Relaxed structures from a DFT study of BHOC(CH3)(CHC(CH3)(O)) adsorbed on Mo(321)

They can include metastable forms and reference structures, such as a clean host or a free molecule. Learned potentials proposed many of the starting structures, and made any amorphous part.

A slab (BC5H8Mo66O2), relaxed in rev-vdW-DF2 with the first 30 atoms held:
82
Lattice="9.9571 0 0 -1.9914 11.1768 0 0 0 25" pbc="T T F"
Mo 0 0 6
Mo 7.966 1.863 6
Mo 5.974 3.726 6
Mo 3.983 5.588 6
Mo 1.991 7.451 6
Mo 0 9.314 6
Mo 2.987 0.532 6.841
Mo 0.996 2.395 6.841
Mo 8.961 4.258 6.841
Mo 6.97 6.121 6.841
Mo 4.978 7.983 6.841
Mo 2.987 9.846 6.841
Mo 5.974 1.065 7.683
Mo 3.983 2.927 7.683
Mo 1.991 4.79 7.683
Mo 0 6.653 7.683
Mo 7.966 8.516 7.683
Mo 5.974 10.379 7.683
Mo 8.961 1.597 8.525
Mo 6.97 3.46 8.525
Mo 4.978 5.322 8.525
Mo 2.987 7.185 8.525
Mo 0.996 9.048 8.525
Mo -0.996 10.911 8.525
Mo 3.983 0.266 9.366
Mo 1.991 2.129 9.366
Mo 0 3.992 9.366
Mo 7.966 5.854 9.366
Mo 5.974 7.717 9.366
Mo 3.983 9.58 9.366
Mo 6.992 0.803 10.21
Mo 5.003 2.657 10.221
Mo 3.01 4.522 10.216
Mo 1.012 6.375 10.224
Mo -0.98 8.238 10.209
Mo 6.982 10.111 10.207
Mo 2.032 8.751 11.049
Mo 0.034 1.304 11.056
Mo 8.016 3.169 11.082
Mo 6.018 5.036 11.078
Mo 4.019 6.889 11.067
Mo 0.041 10.635 11.066
Mo 3.027 1.863 11.904
Mo 1.029 3.696 11.918
Mo -0.974 5.584 11.935
Mo 6.977 7.439 11.887
Mo 4.991 9.306 11.859
Mo 3.019 11.167 11.904
Mo 7.989 9.807 12.72
Mo 7.963 0.506 12.781
Mo 5.997 2.393 12.773
Mo 3.999 4.252 12.778
Mo 1.994 6.085 12.778
Mo 0.014 7.97 12.757
Mo 1.001 10.382 13.444
Mo 8.936 2.993 13.511
Mo 6.941 4.828 13.468
Mo 4.979 6.673 13.482
Mo 2.998 8.529 13.454
Mo 0.928 1.026 13.574
Mo 3.95 1.582 14.22
Mo 1.966 3.448 14.239
Mo 3.918 10.911 14.217
Mo -0.027 5.269 14.31
Mo 6.005 9.053 14.272
Mo 8.001 7.313 14.359
B 7.428 10.955 14.733
H 0.307 0.649 15.283
O 6.903 10.164 15.89
O -0.946 6.328 16.028
H 1.677 6.873 15.997
C 7.364 8.779 16.149
C -1.125 8.69 16.19
H -0.574 9.637 16.181
C -0.363 7.535 16.264
C 1.085 7.551 16.633
H 1.506 8.564 16.554
H 5.505 8.301 17.152
C 6.59 8.241 17.331
H 6.851 7.184 17.483
H 1.181 7.207 17.678
H 6.833 8.806 18.248

A slab (BC5H8Mo66O2), relaxed in rev-vdW-DF2 with the first 30 atoms held:
82
Lattice="9.9571 0 0 -1.9914 11.1768 0 0 0 25" pbc="T T F"
Mo 0 0 6
Mo 7.966 1.863 6
Mo 5.974 3.726 6
Mo 3.983 5.588 6
Mo 1.991 7.451 6
Mo 0 9.314 6
Mo 2.987 0.532 6.841
Mo 0.996 2.395 6.841
Mo 8.961 4.258 6.841
Mo 6.97 6.121 6.841
Mo 4.978 7.983 6.841
Mo 2.987 9.846 6.841
Mo 5.974 1.065 7.683
Mo 3.983 2.927 7.683
Mo 1.991 4.79 7.683
Mo 0 6.653 7.683
Mo 7.966 8.516 7.683
Mo 5.974 10.379 7.683
Mo 8.961 1.597 8.525
Mo 6.97 3.46 8.525
Mo 4.978 5.322 8.525
Mo 2.987 7.185 8.525
Mo 0.996 9.048 8.525
Mo -0.996 10.911 8.525
Mo 3.983 0.266 9.366
Mo 1.991 2.129 9.366
Mo 0 3.992 9.366
Mo 7.966 5.854 9.366
Mo 5.974 7.717 9.366
Mo 3.983 9.58 9.366
Mo 6.991 0.795 10.218
Mo 5.001 2.659 10.22
Mo 3.001 4.517 10.217
Mo 1.003 6.375 10.199
Mo -0.975 8.252 10.219
Mo 6.993 10.119 10.21
Mo 4.01 6.889 11.046
Mo 0.046 1.309 11.07
Mo 8.012 3.17 11.062
Mo 6.01 5.044 11.066
Mo 2.037 8.746 11.078
Mo 0.043 10.615 11.074
Mo 6.994 7.463 11.834
Mo 3.018 1.838 11.919
Mo 1.025 3.718 11.915
Mo 8.949 5.61 11.87
Mo 5.01 9.284 11.911
Mo 3.021 11.145 11.906
Mo 7.988 0.517 12.762
Mo 6.004 2.378 12.767
Mo 4.017 4.222 12.757
Mo 1.982 6.107 12.773
Mo -0.008 7.951 12.773
Mo 7.974 9.814 12.762
Mo 7.009 4.836 13.444
Mo 0.968 1.093 13.483
Mo 8.972 2.934 13.477
Mo 4.974 6.636 13.523
Mo 2.937 8.524 13.515
Mo 0.963 10.38 13.482
Mo 3.971 1.555 14.224
Mo 5.947 9.045 14.209
Mo 3.949 10.883 14.221
Mo 2.048 3.514 14.322
Mo -0.051 5.264 14.332
Mo 8.01 7.22 14.392
B 3.229 5.782 14.702
H 4.375 6.245 15.218
O 2.746 5.055 15.876
H 1.089 7.048 16.119
C 1.353 4.873 16.201
C 0.571 6.097 16.292
O 8.541 7.415 16.275
C -0.857 6.164 16.402
H 8.417 4.129 16.835
H 1.778 2.843 16.877
H 7.176 5.392 16.939
C 8.232 5.167 17.142
C 1.292 3.769 17.239
H 0.263 3.518 17.507
H 1.834 4.09 18.146
H 8.407 5.247 18.23

A slab (BC5H8Mo66O2), relaxed in rev-vdW-DF2 with the first 30 atoms held:
82
Lattice="9.9571 0 0 -1.9914 11.1768 0 0 0 25" pbc="T T F"
Mo 0 0 6
Mo 7.966 1.863 6
Mo 5.974 3.726 6
Mo 3.983 5.588 6
Mo 1.991 7.451 6
Mo 0 9.314 6
Mo 2.987 0.532 6.841
Mo 0.996 2.395 6.841
Mo 8.961 4.258 6.841
Mo 6.97 6.121 6.841
Mo 4.978 7.983 6.841
Mo 2.987 9.846 6.841
Mo 5.974 1.065 7.683
Mo 3.983 2.927 7.683
Mo 1.991 4.79 7.683
Mo 0 6.653 7.683
Mo 7.966 8.516 7.683
Mo 5.974 10.379 7.683
Mo 8.961 1.597 8.525
Mo 6.97 3.46 8.525
Mo 4.978 5.322 8.525
Mo 2.987 7.185 8.525
Mo 0.996 9.048 8.525
Mo -0.996 10.911 8.525
Mo 3.983 0.266 9.366
Mo 1.991 2.129 9.366
Mo 0 3.992 9.366
Mo 7.966 5.854 9.366
Mo 5.974 7.717 9.366
Mo 3.983 9.58 9.366
Mo 6.985 0.8 10.205
Mo 5.002 2.66 10.214
Mo 3.014 4.517 10.222
Mo 1.017 6.384 10.215
Mo -0.981 8.234 10.217
Mo 6.984 10.1 10.206
Mo 0.044 1.322 11.066
Mo 8.002 3.163 11.054
Mo 6.026 5.032 11.081
Mo 4.022 6.893 11.081
Mo 2.025 8.754 11.07
Mo 0.036 10.612 11.055
Mo 3.022 1.845 11.91
Mo 1.038 3.722 11.902
Mo -0.961 5.56 11.913
Mo 6.982 7.457 11.943
Mo 4.983 9.306 11.881
Mo 3.003 11.168 11.866
Mo 8.01 0.467 12.704
Mo 8.008 9.844 12.734
Mo 5.987 2.373 12.79
Mo 4.012 4.258 12.775
Mo 1.998 6.115 12.776
Mo 0.005 7.956 12.783
Mo 0.989 1.064 13.464
Mo 6.946 4.855 13.505
Mo 4.948 6.657 13.479
Mo 2.978 8.544 13.482
Mo 0.995 10.388 13.469
Mo 8.898 2.888 13.559
Mo 3.918 1.59 14.233
Mo 1.975 3.442 14.218
Mo -0.027 5.295 14.232
Mo 3.944 10.918 14.242
Mo 7.938 7.146 14.309
Mo 5.923 9.121 14.386
B 7.478 1.594 14.724
H 8.199 2.574 15.26
H -0.075 0.723 15.821
O 7.144 0.664 15.827
O 7.246 8.247 15.966
C 6.089 10.718 16.035
C 9.419 0.009 16.529
H 5.582 6.184 16.469
C 5.982 8.293 16.506
C 5.408 9.58 16.608
H 8.104 10.332 16.659
H 4.385 9.668 16.99
C 5.414 7.057 17.122
H 4.335 7.167 17.298
H 9.307 0.535 17.496
H 5.91 6.854 18.087

A slab (BC5H8Mo66O2), relaxed in rev-vdW-DF2 with the first 30 atoms held:
82
Lattice="9.9571 0 0 -1.9914 11.1768 0 0 0 25" pbc="T T F"
Mo 0 0 6
Mo 7.966 1.863 6
Mo 5.974 3.726 6
Mo 3.983 5.588 6
Mo 1.991 7.451 6
Mo 0 9.314 6
Mo 2.987 0.532 6.841
Mo 0.996 2.395 6.841
Mo 8.961 4.258 6.841
Mo 6.97 6.121 6.841
Mo 4.978 7.983 6.841
Mo 2.987 9.846 6.841
Mo 5.974 1.065 7.683
Mo 3.983 2.927 7.683
Mo 1.991 4.79 7.683
Mo 0 6.653 7.683
Mo 7.966 8.516 7.683
Mo 5.974 10.379 7.683
Mo 8.961 1.597 8.525
Mo 6.97 3.46 8.525
Mo 4.978 5.322 8.525
Mo 2.987 7.185 8.525
Mo 0.996 9.048 8.525
Mo -0.996 10.911 8.525
Mo 3.983 0.266 9.366
Mo 1.991 2.129 9.366
Mo 0 3.992 9.366
Mo 7.966 5.854 9.366
Mo 5.974 7.717 9.366
Mo 3.983 9.58 9.366
Mo 6.981 0.791 10.184
Mo 4.993 2.66 10.223
Mo 3.004 4.523 10.22
Mo 1.017 6.385 10.223
Mo -0.977 8.233 10.229
Mo 6.989 10.108 10.213
Mo 7.994 3.174 11.025
Mo 6.002 5.039 11.026
Mo 0.037 1.32 11.083
Mo 4.037 6.898 11.087
Mo 2.04 8.76 11.07
Mo 0.041 10.61 11.063
Mo 3.02 1.837 11.902
Mo 1.038 3.708 11.905
Mo -0.97 5.547 11.928
Mo 6.986 7.431 11.913
Mo 5.033 9.313 11.892
Mo 3.022 11.163 11.888
Mo 7.989 0.544 12.741
Mo 5.989 2.393 12.725
Mo 4.006 4.26 12.762
Mo 2.034 6.12 12.778
Mo 0.007 7.928 12.801
Mo 8.024 9.808 12.781
Mo 1.002 1.048 13.489
Mo 6.982 4.794 13.515
Mo 4.983 6.712 13.476
Mo 2.996 8.558 13.487
Mo 0.983 10.374 13.484
Mo 8.953 2.906 13.625
Mo 3.978 1.553 14.204
Mo 1.994 3.453 14.223
Mo 3.914 10.942 14.222
Mo 0.034 5.277 14.256
Mo 7.956 7.196 14.331
Mo 6.069 9.152 14.283
B 8.382 0.338 14.986
C 7.564 3.513 15.585
H 6.614 2.976 15.713
H 6.527 10.36 15.65
C 8.748 2.657 15.803
C 7.426 4.955 15.794
O 8.595 5.765 15.825
O 8.424 1.262 16.03
H 5.439 4.863 16.628
H 6.173 6.485 16.687
H 0.715 2.435 16.752
H 0.06 4.107 16.828
C 6.38 5.408 16.789
C -0.202 3.04 16.865
H 6.728 5.218 17.821
H 9.339 2.831 17.868

A slab (BC5H8Mo66O2), relaxed in rev-vdW-DF2 with the first 30 atoms held:
82
Lattice="9.9571 0 0 -1.9914 11.1768 0 0 0 25" pbc="T T F"
Mo 0 0 6
Mo 7.966 1.863 6
Mo 5.974 3.726 6
Mo 3.983 5.588 6
Mo 1.991 7.451 6
Mo 0 9.314 6
Mo 2.987 0.532 6.841
Mo 0.996 2.395 6.841
Mo 8.961 4.258 6.841
Mo 6.97 6.121 6.841
Mo 4.978 7.983 6.841
Mo 2.987 9.846 6.841
Mo 5.974 1.065 7.683
Mo 3.983 2.927 7.683
Mo 1.991 4.79 7.683
Mo 0 6.653 7.683
Mo 7.966 8.516 7.683
Mo 5.974 10.379 7.683
Mo 8.961 1.597 8.525
Mo 6.97 3.46 8.525
Mo 4.978 5.322 8.525
Mo 2.987 7.185 8.525
Mo 0.996 9.048 8.525
Mo -0.996 10.911 8.525
Mo 3.983 0.266 9.366
Mo 1.991 2.129 9.366
Mo 0 3.992 9.366
Mo 7.966 5.854 9.366
Mo 5.974 7.717 9.366
Mo 3.983 9.58 9.366
Mo 6.992 0.801 10.211
Mo 4.999 2.662 10.217
Mo 3.004 4.516 10.221
Mo 1.008 6.376 10.235
Mo -0.98 8.242 10.208
Mo 6.994 10.114 10.214
Mo 2.021 8.753 11.043
Mo 0.043 1.313 11.071
Mo 8.006 3.178 11.07
Mo 6.013 5.039 11.067
Mo 4.016 6.899 11.069
Mo 0.043 10.605 11.084
Mo 3.024 1.835 11.892
Mo 1.024 3.709 11.935
Mo -0.992 5.595 11.896
Mo 6.98 7.454 11.867
Mo 5.012 9.321 11.878
Mo 3.02 11.152 11.912
Mo 7.988 0.522 12.762
Mo 5.998 2.385 12.762
Mo 3.992 4.234 12.789
Mo 1.997 6.092 12.761
Mo -0.005 7.942 12.81
Mo 7.973 9.822 12.755
Mo 0.983 1.087 13.485
Mo 8.938 2.966 13.475
Mo 6.968 4.853 13.476
Mo 4.99 6.675 13.458
Mo 2.947 8.5 13.525
Mo 0.955 10.397 13.515
Mo 3.966 1.562 14.228
Mo 5.908 9.065 14.176
Mo 3.951 10.914 14.227
Mo 2.03 3.38 14.288
Mo 8.021 7.177 14.335
Mo -0.089 5.277 14.383
B 1.286 7.761 14.83
H 2.499 8.149 15.251
O 1.407 4.619 15.883
H 7.792 8.39 15.91
O 0.778 7.372 16.087
C -0.524 6.802 16.175
H 0.26 2.249 16.558
C 0.278 4.398 16.606
C -0.629 5.444 16.73
C 8.421 7.79 16.698
H 8.379 5.205 17.213
H -1.013 8.622 17.192
C 0.11 3.072 17.277
H 7.68 7.34 17.371
H 9.07 2.974 17.724
H 0.87 2.967 18.07
